Relaxed structures from a DFT study of the reaction SiH3Cl(g) → SiH2Cl* + H* (dissociative adsorption) at the two atoms of one dimer (bare Si and bare Si) on otherwise Cl-covered Si(001)-2×1

They can include metastable forms, forms that only their symmetry keeps from distorting, and reference structures, such as a clean host or a free molecule. Many lattices were held, and may come from another functional. Learned potentials proposed many of the starting structures, and made any amorphous part.

A slab (15 Cl, 35 H and 113 Si atoms), relaxed in r2SCAN+rVV10 with the first 64 atoms held:
163
Lattice="15.3748 0 0 0 15.3748 0 0 0 27.5" pbc="T T F"
H 1.922 0.789 6
H 5.766 0.789 6
H 9.609 0.789 6
H 13.453 0.789 6
H 1.922 3.055 6
H 5.766 3.055 6
H 9.609 3.055 6
H 13.453 3.055 6
H 1.922 4.633 6
H 5.766 4.633 6
H 9.609 4.633 6
H 13.453 4.633 6
H 1.922 6.899 6
H 5.766 6.899 6
H 9.609 6.899 6
H 13.453 6.899 6
H 1.922 8.476 6
H 5.766 8.476 6
H 9.609 8.476 6
H 13.453 8.476 6
H 1.922 10.742 6
H 5.766 10.742 6
H 9.609 10.742 6
H 13.453 10.742 6
H 1.922 12.32 6
H 5.766 12.32 6
H 9.609 12.32 6
H 13.453 12.32 6
H 1.922 14.586 6
H 5.766 14.586 6
H 9.609 14.586 6
H 13.453 14.586 6
Si 1.922 1.922 6.968
Si 5.766 1.922 6.968
Si 9.609 1.922 6.968
Si 13.453 1.922 6.968
Si 1.922 5.766 6.968
Si 5.766 5.766 6.968
Si 9.609 5.766 6.968
Si 13.453 5.766 6.968
Si 1.922 9.609 6.968
Si 5.766 9.609 6.968
Si 9.609 9.609 6.968
Si 13.453 9.609 6.968
Si 1.922 13.453 6.968
Si 5.766 13.453 6.968
Si 9.609 13.453 6.968
Si 13.453 13.453 6.968
Si 0 1.922 8.327
Si 3.844 1.922 8.327
Si 7.687 1.922 8.327
Si 11.531 1.922 8.327
Si 0 5.766 8.327
Si 3.844 5.766 8.327
Si 7.687 5.766 8.327
Si 11.531 5.766 8.327
Si 0 9.609 8.327
Si 3.844 9.609 8.327
Si 7.687 9.609 8.327
Si 11.531 9.609 8.327
Si 0 13.453 8.327
Si 3.844 13.453 8.327
Si 7.687 13.453 8.327
Si 11.531 13.453 8.327
Si 3.874 0 9.683
Si 7.655 0 9.681
Si 11.559 0 9.683
Si 15.344 0 9.682
Si 3.877 3.844 9.684
Si 7.659 3.844 9.682
Si 11.562 3.843 9.682
Si 15.343 3.845 9.684
Si 3.876 7.687 9.682
Si 7.661 7.687 9.684
Si 11.562 7.687 9.682
Si 15.344 7.687 9.684
Si 3.876 11.53 9.685
Si 7.657 11.532 9.681
Si 11.561 11.532 9.682
Si 15.342 11.53 9.684
Si 1.921 -0.001 10.961
Si 9.605 0.001 10.96
Si 1.923 3.842 10.958
Si 9.611 3.844 10.961
Si 1.924 7.688 10.959
Si 9.614 7.688 10.965
Si 1.921 11.531 10.96
Si 9.608 11.534 10.958
Si 5.765 -0.001 11.116
Si 13.453 0 11.114
Si 5.771 3.844 11.117
Si 13.451 3.846 11.119
Si 5.768 7.687 11.114
Si 13.452 7.688 11.117
Si 5.769 11.53 11.118
Si 13.451 11.528 11.12
Si 1.922 1.921 12.281
Si 9.605 1.922 12.281
Si 1.928 5.764 12.276
Si 9.62 5.763 12.282
Si 1.923 9.609 12.281
Si 9.613 9.616 12.277
Si 1.921 13.452 12.282
Si 9.603 13.454 12.28
Si 5.768 1.921 12.513
Si 13.454 1.921 12.51
Si 5.78 5.767 12.513
Si 13.446 5.77 12.519
Si 5.778 9.606 12.514
Si 13.443 9.604 12.521
Si 5.767 13.453 12.513
Si 13.454 13.453 12.51
Si 0.094 1.92 13.763
Si 3.751 1.921 13.759
Si 7.779 1.921 13.768
Si 11.438 1.92 13.753
Si 0.097 5.764 13.754
Si 3.76 5.761 13.754
Si 7.799 5.781 13.762
Si 11.433 5.783 13.781
Si 0.092 9.605 13.761
Si 3.757 9.613 13.756
Si 7.797 9.593 13.763
Si 11.423 9.595 13.772
Si 0.092 13.452 13.764
Si 3.75 13.452 13.76
Si 7.778 13.452 13.769
Si 11.436 13.456 13.751
Si 0.715 -0.001 14.976
Si 3.134 -0.001 14.971
Si 8.404 -0.001 14.979
Si 10.823 0 14.968
Si 0.713 3.844 14.97
Si 3.132 3.843 14.97
Si 10.817 3.84 14.963
Si 8.4 3.852 14.965
Si 0.733 7.682 14.962
Si 3.15 7.687 14.96
Si 8.408 7.686 15.008
Si 10.827 7.692 15.041
Si 0.71 11.527 14.972
Si 3.129 11.531 14.973
Si 8.396 11.521 14.966
Si 10.812 11.538 14.96
H 7.836 7.685 16.38
Cl 3.853 0 16.898
Cl 7.717 0 16.919
Cl 11.545 0.002 16.894
Cl 0 3.848 16.902
Cl 3.842 3.843 16.902
Cl 11.487 3.8 16.912
Cl 7.71 3.894 16.907
Cl 0.053 7.66 16.91
Cl 3.882 7.688 16.887
Cl -0.001 11.513 16.905
Cl 3.825 11.536 16.909
Cl 7.704 11.473 16.906
Cl 11.484 11.594 16.908
Cl 0.017 15.372 16.912
Si 11.693 7.818 17.237
H 12.688 8.907 17.315
H 12.295 6.538 17.661
Cl 10.142 8.256 18.513

A slab (15 Cl, 35 H and 113 Si atoms), relaxed in r2SCAN+rVV10 with the first 64 atoms held:
163
Lattice="15.3748 0 0 0 15.3748 0 0 0 27.5" pbc="T T F"
H 1.922 0.789 6
H 5.766 0.789 6
H 9.609 0.789 6
H 13.453 0.789 6
H 1.922 3.055 6
H 5.766 3.055 6
H 9.609 3.055 6
H 13.453 3.055 6
H 1.922 4.633 6
H 5.766 4.633 6
H 9.609 4.633 6
H 13.453 4.633 6
H 1.922 6.899 6
H 5.766 6.899 6
H 9.609 6.899 6
H 13.453 6.899 6
H 1.922 8.476 6
H 5.766 8.476 6
H 9.609 8.476 6
H 13.453 8.476 6
H 1.922 10.742 6
H 5.766 10.742 6
H 9.609 10.742 6
H 13.453 10.742 6
H 1.922 12.32 6
H 5.766 12.32 6
H 9.609 12.32 6
H 13.453 12.32 6
H 1.922 14.586 6
H 5.766 14.586 6
H 9.609 14.586 6
H 13.453 14.586 6
Si 1.922 1.922 6.968
Si 5.766 1.922 6.968
Si 9.609 1.922 6.968
Si 13.453 1.922 6.968
Si 1.922 5.766 6.968
Si 5.766 5.766 6.968
Si 9.609 5.766 6.968
Si 13.453 5.766 6.968
Si 1.922 9.609 6.968
Si 5.766 9.609 6.968
Si 9.609 9.609 6.968
Si 13.453 9.609 6.968
Si 1.922 13.453 6.968
Si 5.766 13.453 6.968
Si 9.609 13.453 6.968
Si 13.453 13.453 6.968
Si 0 1.922 8.327
Si 3.844 1.922 8.327
Si 7.687 1.922 8.327
Si 11.531 1.922 8.327
Si 0 5.766 8.327
Si 3.844 5.766 8.327
Si 7.687 5.766 8.327
Si 11.531 5.766 8.327
Si 0 9.609 8.327
Si 3.844 9.609 8.327
Si 7.687 9.609 8.327
Si 11.531 9.609 8.327
Si 0 13.453 8.327
Si 3.844 13.453 8.327
Si 7.687 13.453 8.327
Si 11.531 13.453 8.327
Si 3.876 0 9.684
Si 7.659 0 9.686
Si 11.559 0 9.684
Si 15.343 0 9.682
Si 3.873 3.844 9.683
Si 7.654 3.841 9.679
Si 11.562 3.842 9.68
Si 15.337 3.845 9.686
Si 3.873 7.687 9.682
Si 7.662 7.687 9.682
Si 11.564 7.687 9.682
Si 15.341 7.687 9.683
Si 3.873 11.531 9.684
Si 7.653 11.533 9.679
Si 11.562 11.533 9.68
Si 15.337 11.53 9.686
Si 9.606 3.836 10.95
Si 9.607 11.54 10.949
Si 1.921 -0.001 10.96
Si 9.609 0 10.971
Si 1.919 3.842 10.959
Si 1.92 7.687 10.959
Si 9.612 7.688 10.96
Si 1.919 11.531 10.96
Si 5.768 0 11.12
Si 13.452 0 11.115
Si 5.766 3.844 11.117
Si 13.444 3.852 11.126
Si 5.768 7.688 11.11
Si 13.453 7.687 11.119
Si 5.766 11.531 11.117
Si 13.445 11.523 11.126
Si 1.921 1.921 12.281
Si 9.612 1.926 12.287
Si 1.917 5.765 12.279
Si 9.641 5.754 12.266
Si 1.918 9.608 12.28
Si 9.642 9.622 12.266
Si 9.612 13.449 12.287
Si 1.921 13.452 12.282
Si 5.766 1.924 12.517
Si 13.448 1.922 12.511
Si 5.768 5.771 12.511
Si 13.423 5.775 12.528
Si 5.768 9.604 12.512
Si 13.423 9.6 12.527
Si 5.766 13.451 12.518
Si 13.448 13.453 12.511
Si 7.799 5.752 13.737
Si 7.801 9.623 13.737
Si 0.09 1.922 13.758
Si 3.748 1.921 13.763
Si 7.782 1.926 13.769
Si 11.441 1.929 13.771
Si 0.081 5.766 13.753
Si 3.749 5.764 13.759
Si 11.412 5.857 13.796
Si 11.413 9.518 13.795
Si 0.082 9.607 13.753
Si 3.75 9.609 13.76
Si 7.782 13.448 13.77
Si 11.441 13.446 13.771
Si 0.089 13.451 13.759
Si 3.748 13.453 13.764
Si 8.675 7.687 14.74
Si 0.706 0 14.969
Si 3.124 -0.001 14.975
Si 8.401 0 14.975
Si 10.82 0 14.977
Si 0.706 3.847 14.966
Si 3.124 3.844 14.97
Si 8.432 3.85 14.965
Si 10.849 3.882 14.952
Si 0.701 7.687 14.966
Si 3.119 7.686 14.964
Si 0.705 11.526 14.967
Si 3.124 11.529 14.971
Si 8.434 11.525 14.965
Si 10.851 11.493 14.952
Si 10.993 7.687 15.267
Cl 3.824 -0.001 16.912
Cl 7.689 0 16.909
Cl 11.509 -0.001 16.918
Cl 15.368 0.002 16.901
Cl 0.001 3.842 16.901
Cl 3.831 3.848 16.907
Cl 7.728 3.897 16.912
Cl 11.517 3.89 16.909
Cl 3.842 7.682 16.901
Cl 7.55 7.69 16.882
Cl 15.345 7.687 16.894
Cl 3.828 11.525 16.909
Cl 7.732 11.474 16.913
Cl 11.524 11.486 16.908
Cl 15.373 11.528 16.901
H 9.859 8.969 18.135
H 9.865 6.48 18.186
Si 9.103 7.727 18.35
H 8.288 7.749 19.581

A slab (15 Cl, 35 H and 113 Si atoms), relaxed in r2SCAN+rVV10 with the first 64 atoms held:
163
Lattice="15.3748 0 0 0 15.3748 0 0 0 27.5" pbc="T T F"
H 1.922 0.789 6
H 5.766 0.789 6
H 9.609 0.789 6
H 13.453 0.789 6
H 1.922 3.055 6
H 5.766 3.055 6
H 9.609 3.055 6
H 13.453 3.055 6
H 1.922 4.633 6
H 5.766 4.633 6
H 9.609 4.633 6
H 13.453 4.633 6
H 1.922 6.899 6
H 5.766 6.899 6
H 9.609 6.899 6
H 13.453 6.899 6
H 1.922 8.476 6
H 5.766 8.476 6
H 9.609 8.476 6
H 13.453 8.476 6
H 1.922 10.742 6
H 5.766 10.742 6
H 9.609 10.742 6
H 13.453 10.742 6
H 1.922 12.32 6
H 5.766 12.32 6
H 9.609 12.32 6
H 13.453 12.32 6
H 1.922 14.586 6
H 5.766 14.586 6
H 9.609 14.586 6
H 13.453 14.586 6
Si 1.922 1.922 6.968
Si 5.766 1.922 6.968
Si 9.609 1.922 6.968
Si 13.453 1.922 6.968
Si 1.922 5.766 6.968
Si 5.766 5.766 6.968
Si 9.609 5.766 6.968
Si 13.453 5.766 6.968
Si 1.922 9.609 6.968
Si 5.766 9.609 6.968
Si 9.609 9.609 6.968
Si 13.453 9.609 6.968
Si 1.922 13.453 6.968
Si 5.766 13.453 6.968
Si 9.609 13.453 6.968
Si 13.453 13.453 6.968
Si 0 1.922 8.327
Si 3.844 1.922 8.327
Si 7.687 1.922 8.327
Si 11.531 1.922 8.327
Si 0 5.766 8.327
Si 3.844 5.766 8.327
Si 7.687 5.766 8.327
Si 11.531 5.766 8.327
Si 0 9.609 8.327
Si 3.844 9.609 8.327
Si 7.687 9.609 8.327
Si 11.531 9.609 8.327
Si 0 13.453 8.327
Si 3.844 13.453 8.327
Si 7.687 13.453 8.327
Si 11.531 13.453 8.327
Si 3.874 0 9.685
Si 7.659 0 9.686
Si 11.559 0 9.685
Si 15.342 0 9.683
Si 3.872 3.844 9.684
Si 7.653 3.841 9.678
Si 11.563 3.841 9.68
Si 15.337 3.845 9.686
Si 3.872 7.687 9.682
Si 7.663 7.687 9.682
Si 11.566 7.687 9.682
Si 15.341 7.687 9.683
Si 3.873 11.531 9.684
Si 7.653 11.534 9.678
Si 11.564 11.533 9.679
Si 15.338 11.53 9.686
Si 9.606 3.833 10.946
Si 9.607 11.542 10.946
Si 1.92 -0.001 10.961
Si 9.609 0 10.972
Si 1.919 3.843 10.96
Si 1.92 7.687 10.959
Si 9.614 7.687 10.96
Si 1.919 11.531 10.96
Si 5.766 0 11.119
Si 13.451 0 11.118
Si 5.766 3.844 11.117
Si 13.445 3.851 11.126
Si 5.767 7.687 11.108
Si 13.454 7.687 11.121
Si 5.766 11.531 11.117
Si 13.446 11.524 11.125
Si 1.92 1.921 12.281
Si 9.611 1.926 12.288
Si 9.643 5.75 12.263
Si 1.918 5.765 12.28
Si 1.919 9.609 12.28
Si 9.643 9.625 12.261
Si 9.611 13.448 12.287
Si 1.92 13.452 12.282
Si 5.764 1.924 12.517
Si 13.448 1.923 12.513
Si 5.765 5.772 12.51
Si 13.428 5.773 12.529
Si 5.765 9.603 12.509
Si 13.429 9.602 12.528
Si 5.764 13.451 12.517
Si 13.449 13.452 12.513
Si 7.798 5.745 13.734
Si 7.799 9.631 13.732
Si 0.09 1.922 13.759
Si 3.747 1.921 13.764
Si 7.779 1.925 13.768
Si 11.439 1.929 13.774
Si 0.085 5.768 13.757
Si 3.748 5.766 13.76
Si 11.414 5.845 13.792
Si 11.415 9.531 13.79
Si 0.086 9.606 13.758
Si 3.749 9.609 13.76
Si 7.779 13.45 13.769
Si 11.439 13.445 13.772
Si 0.09 13.451 13.761
Si 3.747 13.453 13.764
Si 8.696 7.688 14.7
Si 0.706 0 14.971
Si 3.124 0 14.976
Si 8.4 0 14.976
Si 10.819 -0.001 14.977
Si 0.705 3.847 14.969
Si 3.125 3.845 14.972
Si 8.425 3.848 14.965
Si 10.843 3.877 14.96
Si 0.709 7.687 14.973
Si 3.131 7.688 14.97
Si 0.708 11.527 14.971
Si 3.127 11.53 14.972
Si 8.425 11.526 14.966
Si 10.843 11.497 14.959
Si 11.005 7.689 15.245
H 7.895 7.691 16.246
Cl 3.822 -0.001 16.913
Cl 7.688 -0.001 16.909
Cl 15.371 0.001 16.903
Cl 3.831 3.848 16.907
Cl 15.371 3.842 16.901
Cl 7.687 3.928 16.897
Cl 11.504 3.891 16.917
Cl 3.89 7.688 16.89
Cl 15.354 7.687 16.899
Cl 7.686 11.442 16.897
Cl 0.006 11.53 16.906
Cl 3.836 11.529 16.906
Cl 11.508 11.482 16.915
Cl 11.511 15.371 16.916
Si 8.678 7.689 17.616
H 9.426 6.428 17.681
H 9.425 8.951 17.687
Cl 7.115 7.687 18.918

A slab (15 Cl, 35 H and 113 Si atoms), relaxed in r2SCAN+rVV10 with the first 64 atoms held:
163
Lattice="15.3748 0 0 0 15.3748 0 0 0 27.5" pbc="T T F"
H 1.922 0.789 6
H 5.766 0.789 6
H 9.609 0.789 6
H 13.453 0.789 6
H 1.922 3.055 6
H 5.766 3.055 6
H 9.609 3.055 6
H 13.453 3.055 6
H 1.922 4.633 6
H 5.766 4.633 6
H 9.609 4.633 6
H 13.453 4.633 6
H 1.922 6.899 6
H 5.766 6.899 6
H 9.609 6.899 6
H 13.453 6.899 6
H 1.922 8.476 6
H 5.766 8.476 6
H 9.609 8.476 6
H 13.453 8.476 6
H 1.922 10.742 6
H 5.766 10.742 6
H 9.609 10.742 6
H 13.453 10.742 6
H 1.922 12.32 6
H 5.766 12.32 6
H 9.609 12.32 6
H 13.453 12.32 6
H 1.922 14.586 6
H 5.766 14.586 6
H 9.609 14.586 6
H 13.453 14.586 6
Si 1.922 1.922 6.968
Si 5.766 1.922 6.968
Si 9.609 1.922 6.968
Si 13.453 1.922 6.968
Si 1.922 5.766 6.968
Si 5.766 5.766 6.968
Si 9.609 5.766 6.968
Si 13.453 5.766 6.968
Si 1.922 9.609 6.968
Si 5.766 9.609 6.968
Si 9.609 9.609 6.968
Si 13.453 9.609 6.968
Si 1.922 13.453 6.968
Si 5.766 13.453 6.968
Si 9.609 13.453 6.968
Si 13.453 13.453 6.968
Si 0 1.922 8.327
Si 3.844 1.922 8.327
Si 7.687 1.922 8.327
Si 11.531 1.922 8.327
Si 0 5.766 8.327
Si 3.844 5.766 8.327
Si 7.687 5.766 8.327
Si 11.531 5.766 8.327
Si 0 9.609 8.327
Si 3.844 9.609 8.327
Si 7.687 9.609 8.327
Si 11.531 9.609 8.327
Si 0 13.453 8.327
Si 3.844 13.453 8.327
Si 7.687 13.453 8.327
Si 11.531 13.453 8.327
Si 3.873 0 9.681
Si 7.659 0 9.684
Si 11.564 0 9.68
Si 15.342 0 9.683
Si 3.873 3.845 9.685
Si 7.654 3.842 9.679
Si 11.56 3.844 9.684
Si 15.337 3.845 9.686
Si 3.871 7.687 9.682
Si 7.662 7.687 9.683
Si 11.564 7.686 9.684
Si 15.339 7.687 9.684
Si 3.872 11.53 9.683
Si 7.654 11.533 9.678
Si 11.566 11.533 9.679
Si 15.338 11.53 9.687
Si 9.609 11.54 10.946
Si 1.921 -0.001 10.961
Si 9.614 0.001 10.96
Si 1.918 3.843 10.96
Si 9.603 3.84 10.954
Si 1.919 7.686 10.959
Si 9.612 7.686 10.964
Si 1.919 11.53 10.961
Si 5.764 0.001 11.113
Si 13.451 -0.001 11.118
Si 5.767 3.845 11.118
Si 13.445 3.853 11.127
Si 5.767 7.685 11.108
Si 13.452 7.687 11.124
Si 5.766 11.531 11.114
Si 13.447 11.522 11.128
Si 1.92 1.921 12.281
Si 9.616 1.922 12.278
Si 1.916 5.765 12.28
Si 9.635 5.757 12.281
Si 1.918 9.608 12.28
Si 9.648 9.623 12.264
Si 1.921 13.452 12.282
Si 9.619 13.452 12.276
Si 5.762 1.922 12.512
Si 13.447 1.923 12.512
Si 5.768 5.773 12.515
Si 13.424 5.773 12.533
Si 5.766 9.601 12.506
Si 13.425 9.601 12.533
Si 5.76 13.453 12.51
Si 13.447 13.451 12.514
Si 7.783 1.92 13.749
Si 7.799 9.621 13.728
Si 7.782 13.458 13.744
Si 0.089 1.923 13.758
Si 3.748 1.921 13.764
Si 11.437 1.931 13.771
Si 0.085 5.769 13.759
Si 3.748 5.763 13.756
Si 7.79 5.751 13.765
Si 11.413 5.85 13.802
Si 11.413 9.52 13.801
Si 0.086 9.604 13.76
Si 3.75 9.61 13.757
Si 11.437 13.444 13.774
Si 0.089 13.452 13.76
Si 3.748 13.454 13.765
Si 8.713 7.693 14.725
Si 8.413 11.535 14.936
Si 0.705 0.001 14.97
Si 3.124 0 14.976
Si 8.398 0 14.964
Si 10.816 0.001 14.974
Si 0.705 3.846 14.968
Si 3.124 3.844 14.971
Si 8.419 3.831 14.963
Si 10.84 3.877 14.963
Si 0.715 7.686 14.976
Si 3.137 7.686 14.965
Si 0.705 11.527 14.968
Si 3.124 11.53 14.97
Si 10.833 11.495 14.959
Si 11.022 7.684 15.279
H 7.866 7.743 16.303
Cl 7.602 11.504 16.848
Cl 3.818 0.002 16.914
Cl 11.499 0.005 16.917
Cl 15.371 0.003 16.903
Cl 0 3.842 16.902
Cl 3.826 3.849 16.908
Cl 7.651 3.813 16.878
Cl 11.509 3.876 16.915
Cl 0.002 7.686 16.909
Cl 3.909 7.685 16.885
Cl 3.821 11.524 16.91
Cl 11.481 11.494 16.922
Cl 15.373 11.531 16.902
Cl 7.675 15.361 16.893
H 9.352 9.226 17.551
Si 8.332 8.187 17.734
H 7.067 8.599 18.371
Cl 9.098 6.545 18.618
